Relaxed structures from a DFT study of these cases:
- an O vacancy with added NH near the interface of amorphous Al2O3 on amorphous InGaZnO4
- an O vacancy near the interface of amorphous Al2O3 on amorphous InGaZnO4

They can include metastable forms and reference structures, such as a clean host or a free molecule. Learned potentials proposed many of the starting structures, and made any amorphous part.

A periodic cell (Al52Ga20HIn20NO157Zn20, charge +3, net moment 1 μB), relaxed in HSE06:
271
Lattice="11 0 0 0 11 0 0 0 25.6374" pbc="T T T"
Ga 8.243 3.735 0.076
O 7.568 9.448 0.212
O 0.247 9.899 0.219
In 2.611 3.989 0.473
O 5.688 7.211 0.599
Zn 6.758 0.092 0.722
Zn 3.473 0.573 0.674
In 9.401 9.08 1.037
O 5.802 3.233 1.145
O 9.005 5.203 1.13
Ga 5.688 5.334 1.054
In 3.598 7.561 1.051
O 1.418 7.722 1.102
In 0.017 6.143 1.176
O 3.841 5.428 1.285
O 2.991 2.236 1.646
Zn 0.091 2.901 1.576
O 9.122 3.05 1.604
O 3.323 9.849 1.608
O 0.237 0.978 1.673
Zn 1.449 9.644 1.801
O 0.937 4.499 2.204
O 5.757 0.312 2.38
O 9.666 7.503 2.492
O 8.769 10.56 2.478
Ga 5.83 2.145 2.557
O 6.394 5.602 2.831
Zn 8.424 5.851 2.99
Ga 10.336 0.278 3.093
O 4.309 7.743 3.065
Ga 2.868 2.063 3.458
O 0.401 9.736 3.467
In 4.244 9.921 3.496
Zn 8.903 2.905 3.573
O 7.231 2.069 3.733
O 1.079 6.736 3.694
O 4.633 2.709 3.88
Ga 10.749 7.98 3.93
Zn 5.008 4.73 3.956
Ga 1.375 4.901 3.986
In 7.364 10.942 4.131
O 2.902 0.405 4.193
Zn 2.894 7.152 4.249
O 9.347 4.604 4.272
In 6.013 7.388 4.285
O 1.661 3.048 4.379
O 10.127 1.488 4.464
O 5.999 9.442 4.466
O 3.237 5.221 4.588
O 7.905 6.952 4.96
Zn 1.581 10.196 5.028
O 2.961 8.863 5.122
Ga 5.714 2.481 5.509
O 6.197 4.273 5.51
O 8.748 10.125 5.491
Zn 0.187 2.989 5.688
O 10.637 8.167 5.718
O 6.63 0.985 5.934
O 0.892 4.961 5.918
In 8.269 5.071 5.941
O 5.069 6.88 6.123
In 2.824 4.135 6.422
In 9.778 0.578 6.472
In 8.664 8.285 6.537
O 4.172 2.421 6.608
Zn 0.295 6.605 6.707
O 0.821 10.791 6.728
In 3.881 8.345 6.917
O 9.797 2.63 7.047
Zn 2.784 0.981 7.061
O 1.56 2.592 7.2
Zn 5.681 5.441 7.345
O 9.393 6.375 7.323
O 4.202 10.443 7.282
O 1.738 7.755 7.597
In 6.395 10.886 7.637
O 7.472 4.473 7.77
O 7.066 8.894 7.758
Ga 0.815 9.36 7.919
O 4.04 4.564 8.098
O 8.469 0.483 8.169
In 8.129 2.612 8.474
O 6.125 1.931 8.644
Ga 4.438 2.727 8.563
O 10.148 9.108 8.686
In 0.283 3.054 8.785
Zn 8.589 5.609 8.964
O 4.221 8.364 9.018
O 3.358 1.194 9.087
O 5.966 6.16 9.248
Ga 3.907 10.258 9.169
O 1.997 9.812 9.336
O 9.487 3.887 9.605
Zn 2.221 7.648 9.553
In 6.328 8.198 9.571
O 10.996 1.197 9.659
O 5.705 10.431 9.831
In 9.419 10.957 9.986
Zn 1.714 0.561 10.12
O 1.673 3.919 10.051
Ga 4.633 5.297 10.168
O 8.333 7.151 10.179
Ga 10.015 7.971 10.236
O 4.532 3.43 10.383
O 0.479 6.917 10.373
Zn 6.207 1.305 10.52
O 8.148 1.569 10.633
O 3.175 6.417 10.696
Ga 2.895 3.045 11.198
O 9.887 9.454 11.348
In 9.224 3.026 11.603
In 1.245 5.35 11.57
O 2.311 1.396 11.734
Zn 7.357 6.263 11.732
O 3.412 9.341 11.8
O 5.384 5.893 11.901
Ga 4.242 7.507 11.861
O 5.908 8.461 11.909
O 5.334 1.2 12.22
Zn 5.073 10.298 12.23
O 0.069 3.308 12.316
O 8.119 4.613 12.313
O 2.822 4.242 12.578
O 10.232 0.677 12.84
Ga 0.946 1.403 12.942
O 8.052 7.607 13.122
Ga 10.576 9.805 13.074
Ga 2.417 9.05 13.328
Zn 4.342 5.04 13.397
O 0.681 8.265 13.358
O 0.39 5.544 13.48
O 3.431 7.323 13.483
Ga 5.564 2.092 13.705
H 8.686 7.271 13.758
Ga 6.546 8.418 13.773
O 1.403 10.657 13.836
O 5.944 3.805 13.886
Al 7.704 4.273 13.982
O 8.518 2.543 14.053
Al 0.08 3.898 14.083
O 6.183 10.182 14.056
O 0.97 2.394 14.416
Al 0.57 6.912 14.514
O 9.496 9.817 14.576
N 9.309 3.668 14.774
In 9.444 0.871 14.961
O 7.394 5.668 15.039
O 3.111 9.213 15.095
O 4.135 5.658 15.347
Al 3.635 7.475 15.329
O 5.699 7.628 15.288
O 5.28 1.476 15.392
O 10.102 7.119 15.479
O 1.937 6.702 15.569
Al 1.907 10.381 15.64
Al 6.131 10.909 15.659
O 3.059 3.374 15.848
Al 5.798 5.739 15.912
O 0.628 4.236 15.976
Al 9.847 8.848 15.997
Al 1.41 2.479 16.13
Al 2.406 5.023 16.053
O 7.768 0.285 16.211
Al 8.554 6.455 16.183
O 2.229 0.934 16.311
O 8.209 8.238 16.408
O 0.446 9.583 16.367
O 10.527 1.801 16.537
Al 4.554 2.771 16.51
Al 9.721 3.456 16.7
O 5.736 4.101 16.786
O 5.5 9.747 16.812
Al 6.53 8.257 16.965
O 8.877 5.044 17.191
O 8.026 2.712 17.305
O 3.911 7.618 17.283
O 6.696 6.41 17.372
Al 7.258 4.224 17.672
O 2.698 10.098 17.7
Al 7.846 1.058 17.814
O 2.462 5.194 17.819
Al 4.166 9.264 17.865
O 4.255 1.891 17.97
O 1.525 2.552 18.053
Al 0.962 9.526 18.105
Al 2.597 0.974 18.17
Al 2.725 6.827 18.367
O 10.291 3.461 18.497
O 1.354 7.877 18.545
Al 10.857 1.74 18.649
O 10.2 9.042 18.601
O 6.43 0.474 18.68
O 9.298 0.739 18.75
Al 1.139 4.264 18.664
O 6.729 8.483 18.738
O 0.859 0.178 18.819
O 0.091 5.685 18.909
Al 9.439 4.99 19.246
Al 7.199 6.769 19.165
O 7.437 4.706 19.35
O 8.933 6.779 19.292
Al 10.686 7.383 19.281
Al 5.06 1.437 19.513
O 4.538 9.302 19.645
Al 9.458 10.241 19.667
Al 6.355 9.936 19.839
O 3.333 0.776 19.909
O 3.472 6.693 19.961
O 1.892 4.213 20.34
O 0.442 1.893 20.44
O 5.924 2.791 20.428
O 5.949 6.37 20.357
O 7.977 10.133 20.524
Al 0.935 0.174 20.723
Al 6.123 4.608 20.789
Al 4.847 7.732 20.759
O 1.973 9.697 20.816
O 5.599 0.332 20.949
O 9.741 4.652 20.968
O 0.077 7.427 20.999
Al 3.671 10.324 20.992
Al 2.945 5.443 21.082
O 10.405 10.363 21.093
Al 1.288 2.978 21.474
O 6.192 8.765 21.476
Al 6.565 1.693 21.748
O 4.371 4.541 21.662
Al 0.048 5.746 21.822
Al 1.605 8.136 21.763
O 3.603 8.336 21.964
O 1.834 6.289 22.148
Al 7.598 9.573 22.147
O 8.208 2.3 22.238
O 7.15 4.812 22.299
Al 8.826 4.128 22.399
O 0.974 0.427 22.534
O 2.671 2.415 22.488
O 0.483 3.998 22.626
O 3.827 10.908 22.765
Al 4.125 3.305 22.9
Al 10.588 10.199 22.865
O 9.056 9.042 22.99
O 7.101 0.104 23.092
O 5.558 2.266 23.125
O 9.814 5.956 23.084
Al 2.431 0.83 23.308
O 0.734 8.814 23.271
O 5.04 6.539 23.509
Al 4.147 8.001 23.599
Al 6.554 5.785 23.662
Al 5.346 10.907 23.692
Al 8.444 1.372 23.76
Al 9.3 7.445 23.765
O 9.919 0.45 24.149
O 9.287 3.647 24.146
O 7.592 7.15 24.175
O 5.391 9.189 24.202
Al 0.065 3.94 24.302
O 4.059 3.458 24.659
O 2.845 8.103 24.749
O 2.088 0.538 24.966
Al 5.67 2.607 25.036
Al 1.046 8.392 25.002
O 6.658 4.657 25.076
Al 6.552 8.221 25.134
O 5.172 0.794 25.246
O 7.486 1.972 25.163
O 0.999 5.102 25.234
O 0.486 2.547 25.283
O 10.258 7.628 25.26
Al 0.355 0.735 25.447

A periodic cell (Al52Ga20In20O158Zn20), relaxed in r2SCAN:
270
Lattice="11 0 0 0 11 0 0 0 25.6374" pbc="T T T"
O 7.573 9.482 0.219
O 0.277 9.922 0.247
Ga 8.295 3.757 0.317
In 2.568 3.949 0.503
Zn 6.943 0.253 0.674
Zn 3.548 0.542 0.686
O 5.71 7.191 0.671
In 9.411 9.089 1.049
Ga 5.691 5.302 1.077
O 8.969 5.33 1.104
In 3.576 7.513 1.079
O 1.387 7.725 1.138
O 5.849 3.226 1.174
In 10.95 6.145 1.177
O 3.837 5.388 1.315
O 3.086 2.202 1.649
O 9.081 2.661 1.606
Zn 10.985 2.895 1.645
O 3.348 9.812 1.595
O 0.409 0.973 1.745
Zn 1.47 9.647 1.845
O 0.933 4.469 2.187
O 5.831 0.282 2.349
O 9.655 7.546 2.531
O 8.804 10.6 2.458
Ga 5.804 2.114 2.571
O 6.393 5.545 2.864
Zn 8.451 5.817 2.965
Ga 10.377 0.295 3.092
O 4.297 7.694 3.087
Ga 2.849 2.016 3.445
Zn 8.862 2.874 3.509
O 0.414 9.729 3.505
In 4.273 9.873 3.492
O 1.06 6.708 3.706
O 7.168 2.088 3.82
O 4.603 2.674 3.892
Zn 4.994 4.686 3.977
Ga 1.338 4.867 3.982
Ga 10.748 7.979 3.967
In 7.383 10.911 4.116
O 2.905 0.352 4.167
O 9.38 4.543 4.255
Zn 2.881 7.108 4.274
In 6.035 7.313 4.282
O 1.637 3.002 4.363
O 10.115 1.463 4.489
O 6.031 9.379 4.457
O 3.212 5.179 4.568
O 7.945 6.882 4.958
O 2.965 8.826 5.123
Zn 1.604 10.177 5.064
O 8.784 10.051 5.45
Ga 5.741 2.417 5.495
O 6.189 4.228 5.527
Zn 0.146 2.939 5.661
O 10.669 8.116 5.766
O 6.611 0.884 5.932
O 0.865 4.904 5.918
In 8.302 4.991 5.955
O 5.068 6.811 6.114
In 2.813 4.045 6.39
In 9.786 0.522 6.475
O 4.172 2.329 6.583
In 8.682 8.222 6.555
Zn 0.3 6.539 6.756
O 0.826 10.726 6.759
In 3.891 8.292 6.924
O 9.762 2.608 7.036
Zn 2.78 0.916 7.103
O 1.529 2.505 7.171
O 4.145 10.392 7.313
Zn 5.67 5.374 7.359
O 9.402 6.306 7.373
O 1.752 7.688 7.618
In 6.368 10.807 7.649
O 7.056 8.788 7.738
O 7.466 4.424 7.778
O 4.018 4.5 8.045
Ga 0.827 9.291 7.958
O 8.458 0.405 8.133
In 8.111 2.554 8.489
Ga 4.441 2.7 8.543
O 6.11 1.887 8.633
O 10.143 9.05 8.705
In 0.259 3.035 8.771
Zn 8.521 5.565 9.037
O 4.232 8.295 9.011
O 3.363 1.168 9.118
Ga 3.918 10.187 9.248
O 6.004 6.06 9.252
O 1.996 9.758 9.388
O 10.983 1.14 9.593
O 9.464 3.845 9.621
Zn 2.319 7.578 9.569
In 6.374 8.113 9.597
O 5.753 10.39 9.736
O 1.686 3.893 10.002
In 9.399 10.905 9.966
Zn 1.699 0.534 10.103
Ga 4.755 5.253 10.323
O 8.396 7.07 10.3
Ga 10.045 7.93 10.285
O 4.579 3.384 10.383
O 0.545 6.92 10.358
Zn 6.145 1.235 10.521
O 8.116 1.513 10.571
O 3.264 6.388 10.75
Ga 2.918 3.022 11.153
O 9.895 9.449 11.379
In 1.269 5.341 11.545
In 9.126 2.976 11.625
O 2.249 1.414 11.699
O 6.111 8.307 11.715
O 3.615 9.371 11.777
Ga 4.389 7.468 11.936
O 5.418 5.817 12.032
Zn 7.423 6.373 12.06
O 5.411 0.969 12.241
O 10.959 3.478 12.306
O 7.965 4.507 12.348
Zn 5.428 10.06 12.356
O 2.793 4.21 12.532
O 10.2 0.809 12.791
Ga 0.924 1.518 12.936
Ga 10.628 9.899 13.069
O 0.774 8.383 13.307
Ga 2.531 9.148 13.261
Zn 4.317 4.867 13.454
O 0.526 5.676 13.491
O 3.455 7.414 13.497
Ga 5.935 1.86 13.7
O 8.214 7.093 13.735
O 7.83 2.185 13.842
O 1.387 10.76 13.785
O 5.725 3.635 13.895
Al 7.528 4.003 13.987
Al 0.063 4.081 14.063
O 6.383 10.019 14.181
O 0.974 2.583 14.351
Ga 7.153 8.371 14.416
Al 0.661 7.07 14.498
O 9.47 9.884 14.509
In 9.25 0.995 14.847
O 9.386 4.28 14.765
O 3.113 9.309 15.085
O 7.182 5.269 15.217
O 4.059 5.665 15.338
Al 3.664 7.534 15.325
O 5.292 1.367 15.404
Al 8.821 6.049 15.35
O 5.676 7.557 15.427
O 10.212 7.21 15.498
O 1.958 6.804 15.619
Al 1.849 10.439 15.579
Al 6.17 10.865 15.753
O 3.019 3.392 15.87
O 0.63 4.324 16.024
Al 5.67 5.723 16.024
Al 9.774 8.881 15.955
Al 1.353 2.552 16.089
Al 2.409 5.077 16.059
O 8.039 8.424 16.185
O 7.799 0.327 16.274
O 2.109 0.98 16.29
O 10.424 1.99 16.328
O 0.393 9.644 16.33
Al 4.552 2.736 16.428
Al 9.757 3.666 16.67
O 5.607 4.091 16.917
O 5.503 9.725 16.895
O 8.918 5.245 17.101
Al 6.507 8.174 17.052
O 8.034 2.888 17.182
O 3.852 7.673 17.301
Al 7.263 4.453 17.54
O 6.535 6.373 17.526
O 2.657 10.169 17.711
Al 7.864 1.244 17.787
O 2.449 5.245 17.833
O 4.212 1.861 17.917
Al 4.112 9.31 17.866
Al 2.556 1.03 18.14
O 1.463 2.592 18.052
Al 0.902 9.598 18.062
Al 2.663 6.891 18.364
O 10.277 3.548 18.485
O 1.309 7.969 18.564
O 10.136 9.122 18.593
O 6.465 0.59 18.657
Al 10.849 1.844 18.744
Al 1.127 4.333 18.661
O 0.81 0.23 18.833
O 9.293 0.886 18.767
O 6.804 8.514 18.784
O 0.101 5.763 18.953
Al 9.424 5.069 19.237
Al 7.207 6.776 19.212
O 7.487 4.742 19.32
Al 10.652 7.464 19.31
O 8.932 6.843 19.421
Al 5.065 1.525 19.47
O 4.535 9.345 19.635
Al 9.446 10.355 19.666
Al 6.365 9.998 19.796
O 3.254 0.894 19.917
O 3.441 6.746 19.948
O 1.89 4.237 20.342
O 5.94 6.388 20.4
O 0.43 1.94 20.485
O 5.956 2.805 20.457
O 7.963 10.257 20.538
Al 0.979 0.208 20.726
Al 6.152 4.617 20.78
Al 4.837 7.772 20.752
O 5.514 0.361 20.874
O 2.048 9.75 20.859
O 9.771 4.686 20.96
O 0.089 7.497 21.035
Al 3.734 10.476 20.957
Al 2.947 5.481 21.067
O 10.427 10.408 21.091
Al 1.312 3.014 21.499
O 6.19 8.797 21.468
O 4.369 4.58 21.648
Al 6.575 1.657 21.818
Al 0.043 5.789 21.818
Al 1.65 8.176 21.788
O 3.607 8.241 22.019
Al 7.579 9.632 22.145
O 1.817 6.285 22.158
O 8.249 2.337 22.253
O 7.179 4.849 22.305
Al 8.857 4.187 22.396
O 1.002 0.478 22.541
O 2.697 2.46 22.517
O 0.458 3.996 22.654
O 3.854 10.925 22.775
Al 4.142 3.383 22.93
Al 10.601 10.255 22.875
O 6.96 0.109 23.013
O 9.051 9.089 22.993
O 5.604 2.406 23.135
O 9.777 5.942 23.1
Al 2.467 0.86 23.321
O 0.76 8.872 23.288
O 5.019 6.435 23.631
Al 4.14 7.905 23.645
Al 6.577 5.76 23.71
Al 9.275 7.471 23.763
Al 5.334 10.824 23.755
Al 8.698 1.727 23.874
O 9.994 0.538 24.193
O 9.311 3.542 24.204
O 7.576 7.169 24.193
Al 0.096 3.95 24.34
O 5.351 9.12 24.265
O 4.058 3.483 24.698
O 2.822 8.049 24.772
O 2.143 0.543 24.98
Al 5.71 2.646 25.025
Al 1.039 8.402 25.02
O 6.698 4.611 25.101
O 5.191 0.813 25.237
O 7.499 1.953 25.184
O 0.992 5.161 25.227
O 10.263 7.67 25.232
Al 6.556 8.22 25.207
O 0.581 2.587 25.351
Al 0.438 0.753 25.511
